Relaxed structures from a DFT study of an N dangling bond (backed by two Al and one Ga) near the interface of SiO2 on the polar faces of Al0.25Ga0.75N

They can include metastable forms and reference structures, such as a clean host or a free molecule. Learned potentials proposed many of the starting structures, and made any amorphous part.

A reaction's end (Al20Ga59H7N75O73Si33, net moment 1 μB), relaxed in r2SCAN:
267
Lattice="11.4786 0 0 -0.4415 11.4701 0 0.8757 -0.6175 24.9292" pbc="T T T"
H 10.658 9.13 0.42
N 8.393 7.082 0.472
N 2.323 8.852 0.457
N 10.932 10.119 0.603
N 4.634 11.078 0.606
N 9.404 4.176 0.689
N 6.216 4.883 0.748
N 3.29 5.73 0.741
N 0.192 6.379 0.732
N 5.433 7.939 0.69
N 1.97 0.497 0.848
N 1.066 3.39 0.844
N 7.828 10.334 0.827
N 10.364 1.218 0.907
N 7.23 1.913 0.868
N 4.154 2.718 0.971
Ga 4.12 9.303 1.229
Ga 6.818 0.086 1.34
Ga 7.99 5.368 1.272
Ga 1.915 7.047 1.291
Ga 10.199 7.496 1.265
Ga 7.255 8.509 1.292
Al 1.187 10.166 1.283
Ga 3.794 0.883 1.351
Al 0.614 1.667 1.437
Ga 9.005 2.431 1.417
Ga 2.8 3.986 1.446
Ga 11.174 4.652 1.354
Al 5.02 6.181 1.383
Al 9.475 10.968 1.444
Ga 5.916 3.172 1.511
N 4.122 9.23 3.231
N 1.123 9.991 3.184
N 6.795 0.087 3.297
N 3.746 0.859 3.311
N 0.64 1.64 3.308
N 11.181 4.673 3.3
N 8.037 5.44 3.258
N 5.017 6.22 3.287
N 1.983 7.016 3.277
N 10.28 7.679 3.255
N 7.175 8.485 3.253
N 9.465 10.799 3.299
N 8.983 2.407 3.36
N 5.921 3.205 3.424
N 2.819 3.999 3.379
Ga 10.796 9.486 3.835
Ga 1.962 0.336 3.888
Ga 10.342 1.131 3.938
Ga 9.401 4.21 3.943
Al 6.324 4.974 3.937
Al 3.274 5.753 3.921
Ga 0.184 6.462 3.899
Ga 8.51 7.215 3.917
Al 5.44 7.99 3.869
Al 2.397 8.763 3.889
Ga 7.678 10.27 3.913
Ga 4.596 11.021 3.927
Ga 7.221 1.871 3.976
Ga 4.135 2.66 3.965
Ga 1.044 3.427 3.958
N 1.95 0.34 5.829
N 6.335 4.973 5.83
N 3.246 5.758 5.823
N 5.428 8.028 5.784
N 2.416 8.741 5.816
N 10.79 9.509 5.794
N 10.334 1.112 5.869
N 7.203 1.837 5.911
N 4.126 2.651 5.901
N 1.007 3.439 5.888
N 9.453 4.214 5.888
N 0.203 6.443 5.871
N 8.528 7.243 5.866
N 7.639 10.309 5.873
N 4.615 11.008 5.892
Al 1.941 6.984 6.433
Ga 9.449 10.776 6.446
Al 6.781 0.086 6.49
Ga 3.713 0.839 6.486
Ga 0.63 1.62 6.486
Ga 8.993 2.396 6.465
Ga 5.91 3.186 6.5
Ga 2.792 3.961 6.467
Al 11.196 4.692 6.469
Ga 8.089 5.461 6.532
Ga 5.023 6.25 6.513
Ga 10.317 7.742 6.457
Ga 7.186 8.509 6.506
Al 4.154 9.256 6.457
Ga 1.065 10.03 6.458
N 1.942 6.962 8.333
N 6.774 0.106 8.386
N 3.684 0.884 8.44
N 0.663 1.576 8.427
N 8.99 2.382 8.384
N 2.821 3.92 8.401
N 11.196 4.666 8.351
N 10.291 7.772 8.409
N 4.191 9.232 8.371
N 1.079 10.095 8.425
N 9.455 10.765 8.385
N 5.878 3.227 8.453
N 8.047 5.442 8.483
N 5.072 6.247 8.508
N 7.145 8.482 8.47
Al 4.127 2.675 8.947
Ga 0.13 6.464 8.949
Ga 2.392 8.761 8.925
Ga 10.322 1.099 8.982
Ga 7.22 1.907 9.031
Ga 1.043 3.39 9.049
Ga 9.429 4.163 9.029
Ga 3.285 5.686 9.041
Ga 7.674 10.282 9.007
Ga 4.573 11.042 9.033
Al 1.97 0.367 9.059
Al 6.33 4.951 9.144
Ga 8.53 7.241 9.109
Ga 10.793 9.536 9.083
Al 5.434 8.009 9.158
N 4.095 2.728 10.783
N 10.312 1.117 10.886
N 9.443 4.101 10.939
N 0.164 6.488 10.875
N 2.373 8.687 10.86
N 7.707 10.289 10.925
N 2.003 0.39 11.009
N 7.265 1.914 10.981
N 1.002 3.308 10.994
N 3.212 5.722 11.026
N 4.542 11.022 11.022
N 6.323 4.931 11.105
N 8.55 7.242 11.05
N 10.841 9.578 11.083
Al 1.885 6.954 11.195
N 5.353 8.079 11.15
Ga 6.805 0.11 11.523
Ga 3.817 1.003 11.522
Ga 11.208 4.672 11.53
Ga 9.446 10.829 11.545
Al 0.561 1.538 11.573
Al 9.03 2.366 11.564
Ga 5.829 3.08 11.581
Ga 1.192 10.051 11.593
Ga 2.759 3.891 11.659
Ga 8.169 5.406 11.665
Ga 7.23 8.537 11.687
Al 3.954 9.336 11.661
Ga 4.982 6.216 11.808
Ga 10.343 7.74 11.751
O 5.071 1.954 13.026
O 2.658 9.759 13.108
O 11.72 0.953 13.191
H 2.812 3.783 13.177
O 6.952 -0.073 13.293
O 9.312 2.125 13.257
O 11.388 5.139 13.271
H 10.549 7.857 13.265
O 8.689 5.248 13.383
O 7.539 8.903 13.456
O 4.978 6.05 13.635
O 9.097 11.028 13.741
Si 10.3 1.075 13.967
Si 7.511 10.398 14.039
Si 10.079 5.234 14.194
Si 5.197 2.257 14.637
O 3.236 7.694 14.617
Si 2.986 9.282 14.679
O 6.369 3.405 14.756
O 4.391 10.029 14.89
Si 4.112 6.36 14.96
O 3.717 2.698 15.123
O 10.144 3.997 15.227
O 2.978 5.219 15.226
O 10.084 6.55 15.175
O 10.616 1.45 15.505
O 5.606 1.003 15.558
O 6.922 10.461 15.556
O 1.139 3.225 15.674
Si 2.676 3.733 15.8
O 1.87 9.569 15.815
Si 5.374 10.9 15.838
O 7.729 5.593 15.879
Si 11.054 2.947 16.016
Si 7.102 4.076 16.052
O 5.003 6.588 16.337
Si 8.925 6.67 16.279
O 8.617 8.268 16.513
O 10.888 9.683 16.629
O 8.116 3.013 16.731
O 5.896 4.27 17.123
Si 0.934 9.406 17.149
Si 9.446 9.403 17.343
O 4.889 10.534 17.326
O 2.978 3.757 17.364
O 10.604 3.059 17.581
O 8.572 10.746 17.627
Si 5.548 5.758 17.659
O 9.435 6.176 17.737
O 1.017 7.931 17.866
Si 9.044 2.967 18.072
O 1.404 10.533 18.239
O 6.879 6.275 18.483
Si 3.081 4.594 18.72
O 4.346 5.613 18.722
O 9.861 8.924 18.839
Si 5.34 -0.458 18.869
O 8.852 1.59 18.872
O 1.764 5.52 18.895
Si 8.393 5.779 18.914
Si 8.435 0.041 18.958
O 4.438 0.889 19.02
O 8.548 4.166 19.061
O 6.859 -0.053 19.169
Si 1.34 7.049 19.217
Si 1.664 -0.406 19.779
O 3.302 3.417 19.791
O 4.411 9.739 19.765
O 2.605 7.767 19.914
O 2.123 1.124 20.037
Si 3.589 1.848 20.038
O 11.553 6.895 20.243
Si 9.926 9.849 20.183
O 11.156 10.886 20.182
O 8.872 6.504 20.271
O 8.619 10.78 20.265
Si 3.247 9.046 20.665
O 2.082 10.161 20.802
Si 10.162 7.126 21.035
O 10.015 8.716 21.313
O 4.48 1.938 21.379
O 5.728 -0.256 22.13
O 3.654 8.528 22.15
O 10.081 6.453 22.536
Si 5.301 1.229 22.554
O 6.117 8.653 23.177
O 6.549 1.966 23.29
O 10.186 1.981 23.344
O 5.32 4.154 23.274
O 11.485 4.328 23.291
O 2.743 4.736 23.34
O 7.353 6.259 23.346
O 1.546 7.386 23.313
O 8.79 4.192 23.406
O 1.54 0.854 23.508
Si 2.771 8.393 23.526
Ga 5.997 10.39 23.549
O 10.289 10.425 23.49
O 8.183 -0.578 23.579
O 4.669 6.609 23.561
O 8.747 8.299 23.603
O 2.294 9.959 23.596
O 4.129 0.898 23.693
Ga 7.023 3.744 23.721
Ga 1.196 5.621 23.702
Si 8.926 6.688 23.655
Ga 11.253 0.65 23.849
Si 10.214 3.514 23.799
Si 6.137 7.247 23.843
Si 4.191 5.078 23.87
Si 2.809 0.041 24.014
Si 8.872 9.85 23.968
H 11.784 9.857 24.572
H 1.973 2.788 24.749
H 8.066 1.28 24.771
H 5.076 2.132 24.885

A reaction's end (Al20Ga59H7N75O73Si33, net moment 1 μB), relaxed in HSE06:
267
Lattice="11.4786 0 0 -0.4415 11.4701 0 0.8757 -0.6175 24.9292" pbc="T T T"
N 8.492 7.178 0.486
N 2.334 8.81 0.476
N 4.62 11.054 0.609
N 9.411 4.159 0.688
N 3.312 5.699 0.736
N 0.178 6.434 0.703
N 5.425 7.917 0.71
N 6.245 4.88 0.757
N 1.888 0.408 0.88
N 10.378 1.147 0.946
N 7.228 1.899 0.885
N 1.041 3.381 0.862
N 7.768 10.315 0.87
N 4.137 2.68 0.958
N 10.769 9.552 1.073
Ga 10.291 7.685 1.222
Ga 4.11 9.289 1.246
Ga 3.747 0.839 1.328
Ga 11.163 4.69 1.349
Ga 8.032 5.404 1.252
Ga 1.938 7.018 1.284
Ga 7.22 8.502 1.322
Al 1.09 10.058 1.266
Ga 6.784 0.083 1.37
Ga 9.014 2.399 1.419
Ga 2.795 3.959 1.436
Al 5.029 6.16 1.394
Al 9.471 10.874 1.433
Al 0.602 1.645 1.473
Ga 5.91 3.162 1.513
N 8.039 5.446 3.243
N 10.278 7.703 3.219
N 4.117 9.221 3.239
N 1.123 9.98 3.206
N 6.774 0.087 3.317
N 3.732 0.852 3.298
N 0.634 1.64 3.333
N 11.176 4.686 3.291
N 5.013 6.212 3.291
N 1.98 7.005 3.266
N 7.165 8.478 3.268
N 9.439 10.801 3.316
N 8.977 2.407 3.359
N 5.913 3.202 3.423
N 2.814 3.992 3.368
Ga 10.788 9.499 3.841
Ga 1.956 0.322 3.883
Ga 10.328 1.124 3.933
Ga 9.396 4.211 3.93
Al 6.327 4.971 3.927
Al 3.269 5.743 3.917
Ga 0.172 6.476 3.882
Ga 8.518 7.216 3.9
Al 5.431 7.982 3.877
Al 2.393 8.752 3.891
Ga 7.661 10.271 3.921
Ga 4.577 11.017 3.931
Ga 7.214 1.871 3.976
Ga 4.127 2.65 3.955
Ga 1.037 3.432 3.951
N 1.942 0.338 5.827
N 6.331 4.971 5.821
N 3.238 5.753 5.818
N 5.42 8.023 5.786
N 2.409 8.735 5.816
N 10.779 9.511 5.799
N 10.323 1.112 5.867
N 7.195 1.838 5.909
N 4.118 2.647 5.893
N 0.999 3.442 5.881
N 9.446 4.214 5.875
N 0.191 6.449 5.854
N 8.527 7.244 5.851
N 7.626 10.307 5.877
N 4.601 11.006 5.893
Al 1.933 6.979 6.424
Ga 1.057 10.028 6.45
Ga 9.437 10.777 6.442
Al 6.77 0.085 6.486
Ga 3.702 0.838 6.482
Ga 0.621 1.62 6.471
Ga 8.986 2.396 6.457
Ga 5.901 3.185 6.49
Ga 2.784 3.956 6.457
Al 11.188 4.695 6.454
Ga 8.084 5.463 6.519
Ga 5.017 6.245 6.503
Ga 10.309 7.745 6.454
Ga 7.18 8.505 6.498
Al 4.147 9.251 6.453
N 11.187 4.665 8.337
N 1.934 6.96 8.327
N 6.764 0.106 8.381
N 3.675 0.883 8.435
N 0.652 1.576 8.414
N 8.98 2.383 8.375
N 5.869 3.227 8.443
N 2.813 3.918 8.391
N 10.28 7.771 8.402
N 4.182 9.23 8.366
N 1.069 10.092 8.416
N 9.443 10.765 8.38
N 8.039 5.443 8.469
N 5.065 6.245 8.496
N 7.138 8.48 8.462
Al 4.119 2.675 8.937
Ga 0.12 6.462 8.932
Ga 2.385 8.761 8.912
Al 1.957 0.367 9.041
Ga 10.312 1.099 8.966
Ga 7.211 1.909 9.019
Ga 1.035 3.388 9.032
Ga 9.419 4.164 9.014
Ga 3.281 5.682 9.027
Ga 7.663 10.281 8.997
Ga 4.565 11.04 9.022
Al 6.323 4.951 9.134
Ga 8.518 7.239 9.101
Al 5.426 8.007 9.149
Ga 10.781 9.536 9.071
N 4.087 2.725 10.773
N 2.361 8.688 10.848
N 10.3 1.115 10.869
N 9.435 4.104 10.923
N 0.157 6.487 10.855
N 7.697 10.292 10.915
N 1.991 0.386 10.992
N 7.255 1.915 10.968
N 0.992 3.308 10.977
N 3.204 5.722 11.009
N 8.537 7.243 11.041
N 4.532 11.022 11.011
N 6.315 4.931 11.095
N 5.345 8.079 11.139
N 10.83 9.579 11.07
Al 1.877 6.953 11.163
Ga 6.796 0.112 11.512
Ga 3.799 0.997 11.483
Al 0.548 1.538 11.548
Al 9.024 2.368 11.543
Ga 11.199 4.672 11.513
Ga 9.435 10.831 11.532
Ga 5.82 3.081 11.572
Ga 2.748 3.891 11.643
Al 3.943 9.334 11.65
Ga 1.177 10.049 11.564
Ga 8.162 5.406 11.654
Ga 10.335 7.738 11.73
Ga 7.221 8.543 11.678
Ga 4.972 6.217 11.792
O 5.068 2 13.03
O 2.678 9.735 13.105
O 11.711 0.944 13.162
O 9.317 2.135 13.233
H 2.801 3.781 13.166
O 11.381 5.148 13.248
H 10.546 7.852 13.248
O 6.936 -0.067 13.281
O 8.694 5.253 13.369
O 7.525 8.923 13.445
O 4.967 6.057 13.62
O 9.08 11.044 13.721
Si 10.297 1.083 13.941
Si 7.497 10.415 14.03
Si 10.081 5.24 14.178
Si 5.2 2.284 14.639
O 3.261 7.701 14.638
Si 3 9.283 14.684
O 6.374 3.424 14.769
O 4.385 10.052 14.916
Si 4.127 6.362 14.957
O 3.732 2.723 15.158
O 10.165 4.007 15.213
O 2.99 5.229 15.232
O 10.087 6.554 15.161
O 5.611 1.024 15.547
O 10.63 1.462 15.474
O 6.917 10.482 15.55
O 1.155 3.231 15.68
Si 2.683 3.754 15.823
O 1.886 9.553 15.825
Si 5.373 10.927 15.846
O 7.743 5.597 15.881
Si 11.068 2.952 15.999
Si 7.115 4.084 16.059
O 5.032 6.581 16.324
Si 8.941 6.669 16.275
O 8.643 8.266 16.52
O 8.133 3.023 16.727
O 10.927 9.65 16.655
O 5.92 4.276 17.14
Si 0.974 9.394 17.173
O 4.891 10.592 17.342
O 2.949 3.81 17.394
Si 9.477 9.391 17.351
O 10.618 3.056 17.563
O 8.617 10.742 17.625
Si 5.577 5.77 17.653
O 9.456 6.17 17.725
O 1.089 7.942 17.929
Si 9.064 2.972 18.062
O 1.434 10.539 18.245
O 6.908 6.285 18.472
O 4.381 5.645 18.72
Si 3.124 4.62 18.756
Si 5.376 -0.445 18.897
Si 8.475 0.043 18.949
O 8.871 1.593 18.856
Si 8.414 5.779 18.901
O 9.877 8.918 18.851
O 1.828 5.553 19.011
O 4.497 0.905 19.118
O 8.572 4.169 19.054
O 6.905 -0.073 19.163
Si 1.38 7.079 19.299
Si 1.688 -0.367 19.767
O 3.401 3.436 19.808
O 4.444 9.741 19.775
O 2.101 1.184 19.954
O 2.595 7.831 20.05
Si 3.584 1.858 20.077
Si 9.952 9.847 20.184
O 11.198 10.862 20.195
O 8.882 6.512 20.253
O 11.558 6.906 20.273
O 8.667 10.802 20.26
Si 3.278 9.13 20.725
O 2.155 10.288 20.823
Si 10.154 7.13 21.038
O 10.018 8.722 21.322
O 4.322 1.884 21.511
O 5.822 -0.244 22.081
O 3.689 8.724 22.246
O 10.037 6.442 22.528
Si 5.235 1.147 22.595
O 5.407 4.249 23.206
O 1.794 7.163 23.173
O 6.127 8.634 23.209
O 11.476 4.296 23.279
O 6.397 1.945 23.398
O 10.233 1.924 23.381
O 8.784 4.083 23.392
O 2.802 4.569 23.398
O 7.39 6.258 23.417
O 1.561 0.805 23.492
Ga 6.003 10.377 23.539
O 8.183 -0.555 23.606
O 4.652 6.618 23.571
Si 2.801 8.325 23.565
O 8.7 8.343 23.574
O 4.134 0.588 23.727
Ga 7.031 3.706 23.736
Ga 1.267 5.497 23.691
Si 8.942 6.761 23.675
H 11.487 7.94 23.71
O 10.307 10.368 23.704
Si 10.22 3.465 23.8
O 2.026 9.775 23.761
Ga 11.296 0.599 23.899
Si 4.231 5.056 23.864
Si 6.141 7.227 23.867
H 11.15 8.588 23.851
Si 2.725 -0.117 24.048
Si 8.836 9.86 24.037
H 8.066 1.244 24.791
H 1.96 2.75 24.768
H 5.121 2.093 24.875

A reaction's end (Al20Ga59H7N75O73Si33, net moment 1 μB), relaxed in HSE06:
267
Lattice="11.4786 0 0 -0.4415 11.4701 0 0.8757 -0.6175 24.9292" pbc="T T T"
N 8.502 7.179 0.493
N 2.328 8.83 0.475
N 4.629 11.061 0.612
N 9.415 4.159 0.697
N 3.311 5.709 0.74
N 0.177 6.443 0.722
N 5.43 7.928 0.712
N 6.249 4.889 0.761
N 1.892 0.407 0.882
N 10.381 1.134 0.943
N 7.234 1.905 0.885
N 1.044 3.388 0.865
N 10.77 9.565 0.876
N 7.792 10.322 0.865
N 4.143 2.688 0.967
Ga 10.304 7.71 1.243
Ga 4.109 9.298 1.245
Ga 3.753 0.844 1.332
Ga 8.038 5.408 1.258
Ga 1.939 7.029 1.287
Ga 7.23 8.51 1.319
Al 1.07 10.057 1.292
Ga 6.8 0.085 1.365
Ga 9.022 2.394 1.419
Ga 2.799 3.967 1.441
Ga 11.166 4.696 1.355
Al 5.032 6.168 1.395
Al 9.497 10.855 1.45
Al 0.604 1.648 1.469
Ga 5.917 3.168 1.515
N 8.045 5.451 3.248
N 10.284 7.718 3.222
N 4.119 9.227 3.24
N 1.116 9.981 3.213
N 6.783 0.089 3.314
N 3.736 0.855 3.301
N 0.637 1.643 3.331
N 11.18 4.69 3.297
N 5.017 6.218 3.293
N 1.984 7.012 3.27
N 7.17 8.484 3.267
N 9.454 10.796 3.322
N 8.984 2.407 3.36
N 5.919 3.206 3.425
N 2.818 3.997 3.373
Ga 1.96 0.326 3.885
Ga 10.334 1.124 3.935
Ga 9.4 4.212 3.932
Al 6.331 4.976 3.929
Al 3.272 5.749 3.92
Ga 0.174 6.482 3.884
Ga 8.523 7.222 3.901
Al 5.435 7.988 3.876
Al 2.395 8.759 3.895
Ga 10.793 9.5 3.865
Ga 7.669 10.274 3.923
Ga 4.584 11.021 3.93
Ga 7.22 1.873 3.976
Ga 4.131 2.655 3.957
Ga 1.04 3.436 3.954
N 1.946 0.341 5.829
N 6.334 4.975 5.823
N 3.242 5.757 5.82
N 5.425 8.027 5.786
N 2.413 8.74 5.82
N 10.784 9.513 5.814
N 10.328 1.114 5.869
N 7.2 1.84 5.91
N 4.122 2.651 5.894
N 1.003 3.445 5.883
N 9.449 4.217 5.877
N 0.194 6.453 5.856
N 8.532 7.248 5.853
N 7.631 10.31 5.879
N 4.606 11.01 5.893
Al 1.936 6.984 6.426
Ga 9.44 10.781 6.449
Al 6.774 0.088 6.488
Ga 3.706 0.842 6.483
Ga 0.625 1.623 6.474
Ga 8.99 2.399 6.459
Ga 5.905 3.189 6.491
Ga 2.788 3.96 6.458
Al 11.191 4.698 6.455
Ga 8.088 5.466 6.52
Ga 5.02 6.249 6.504
Ga 10.312 7.746 6.461
Ga 7.184 8.509 6.5
Al 4.152 9.255 6.454
Ga 1.063 10.033 6.457
N 11.19 4.668 8.338
N 1.937 6.963 8.329
N 6.767 0.109 8.383
N 3.679 0.886 8.436
N 0.656 1.578 8.417
N 8.984 2.385 8.377
N 5.872 3.23 8.444
N 2.816 3.921 8.392
N 10.284 7.773 8.407
N 4.186 9.233 8.367
N 1.074 10.095 8.422
N 9.446 10.767 8.385
N 8.042 5.446 8.471
N 5.068 6.248 8.497
N 7.141 8.483 8.463
Al 4.122 2.678 8.937
Ga 0.123 6.464 8.936
Ga 2.389 8.764 8.914
Al 1.962 0.37 9.047
Ga 10.316 1.102 8.969
Ga 7.214 1.911 9.02
Ga 1.038 3.391 9.034
Ga 9.422 4.166 9.015
Ga 3.284 5.685 9.028
Ga 7.666 10.284 9
Ga 4.568 11.043 9.024
Al 6.326 4.953 9.134
Ga 8.521 7.242 9.103
Al 5.43 8.009 9.15
Ga 10.785 9.539 9.075
N 4.089 2.728 10.772
N 2.364 8.69 10.849
N 10.303 1.117 10.871
N 9.437 4.106 10.924
N 0.16 6.489 10.859
N 7.699 10.293 10.917
N 1.995 0.389 10.997
N 7.257 1.916 10.969
N 0.994 3.309 10.979
N 3.207 5.724 11.01
N 8.54 7.245 11.043
N 4.534 11.024 11.012
N 6.316 4.933 11.095
N 5.347 8.08 11.14
N 10.833 9.581 11.074
Al 1.881 6.955 11.164
Ga 6.798 0.113 11.513
Ga 3.805 1.002 11.492
Al 9.025 2.37 11.544
Ga 11.201 4.674 11.515
Ga 9.438 10.833 11.534
Al 0.551 1.539 11.551
Ga 5.822 3.082 11.57
Ga 2.751 3.893 11.642
Al 3.946 9.336 11.649
Ga 1.182 10.052 11.569
Ga 8.164 5.408 11.654
Ga 10.338 7.739 11.733
Ga 7.223 8.543 11.679
Ga 4.974 6.218 11.793
O 5.061 1.99 13.025
O 2.674 9.736 13.105
O 11.71 0.944 13.165
O 9.315 2.134 13.234
H 2.804 3.784 13.165
O 6.936 -0.066 13.282
O 11.378 5.148 13.251
H 10.547 7.852 13.252
O 8.69 5.25 13.37
O 7.524 8.922 13.447
O 4.964 6.055 13.621
O 9.079 11.042 13.722
Si 10.295 1.081 13.942
Si 7.495 10.414 14.03
Si 10.077 5.237 14.179
Si 5.191 2.275 14.635
O 3.251 7.696 14.633
Si 2.994 9.277 14.681
O 6.364 3.417 14.764
O 4.382 10.042 14.911
Si 4.12 6.358 14.957
O 3.722 2.714 15.148
O 10.158 4.003 15.212
O 2.984 5.223 15.23
O 10.08 6.549 15.163
O 5.6 1.016 15.546
O 10.625 1.457 15.476
O 6.912 10.48 15.55
O 1.147 3.228 15.677
Si 2.676 3.747 15.817
O 1.881 9.55 15.822
Si 5.367 10.919 15.843
O 7.732 5.592 15.877
Si 11.061 2.949 15.998
Si 7.105 4.079 16.053
O 5.021 6.577 16.326
Si 8.931 6.664 16.273
O 8.632 8.262 16.513
O 10.919 9.645 16.644
O 8.125 3.018 16.718
O 5.911 4.269 17.135
Si 0.964 9.388 17.166
Si 9.468 9.387 17.341
O 4.882 10.579 17.338
O 2.947 3.795 17.387
O 10.609 3.053 17.562
O 8.609 10.739 17.615
Si 5.565 5.761 17.653
O 9.442 6.167 17.726
O 1.076 7.933 17.918
Si 9.053 2.966 18.055
O 1.423 10.531 18.241
O 6.895 6.276 18.475
Si 3.111 4.606 18.75
O 4.368 5.631 18.719
O 8.859 1.587 18.847
O 9.87 8.914 18.839
Si 5.368 -0.459 18.893
Si 8.466 0.037 18.939
Si 8.402 5.769 18.901
O 8.557 4.159 19.047
O 1.811 5.538 18.995
O 4.486 0.888 19.114
O 6.896 -0.084 19.158
Si 1.369 7.066 19.284
Si 1.684 -0.385 19.767
O 3.382 3.422 19.802
O 4.444 9.725 19.772
O 2.1 1.164 19.969
O 2.594 7.808 20.028
Si 3.581 1.846 20.076
Si 9.941 9.84 20.175
O 11.195 10.844 20.198
O 8.876 6.487 20.258
O 11.552 6.903 20.267
O 8.662 10.801 20.25
Si 3.276 9.102 20.714
O 2.151 10.258 20.812
Si 10.148 7.117 21.034
O 9.984 8.708 21.305
O 4.338 1.887 21.499
O 5.804 -0.246 22.101
O 3.684 8.671 22.228
O 10.049 6.444 22.534
Si 5.246 1.163 22.597
O 5.389 4.238 23.226
O 1.698 7.244 23.233
H 11.364 8.408 23.248
O 6.141 8.64 23.204
O 11.48 4.307 23.295
O 10.234 1.934 23.388
O 6.425 1.955 23.381
O 8.789 4.102 23.405
O 2.786 4.64 23.386
O 7.395 6.263 23.419
O 1.565 0.838 23.513
Ga 6.013 10.381 23.547
O 8.194 -0.556 23.61
O 4.663 6.626 23.577
O 8.725 8.339 23.586
Si 2.789 8.352 23.564
O 10.315 10.376 23.634
O 4.139 0.649 23.743
Ga 7.031 3.719 23.739
Ga 1.24 5.542 23.705
Si 8.951 6.754 23.683
O 2.07 9.829 23.702
Si 10.223 3.474 23.81
Ga 11.295 0.602 23.894
Si 4.225 5.073 23.87
Si 6.149 7.236 23.869
Si 8.858 9.863 24.026
Si 2.74 -0.08 24.052
H 8.071 1.253 24.791
H 1.957 2.756 24.771
H 11.586 9.013 24.778
H 5.116 2.102 24.883
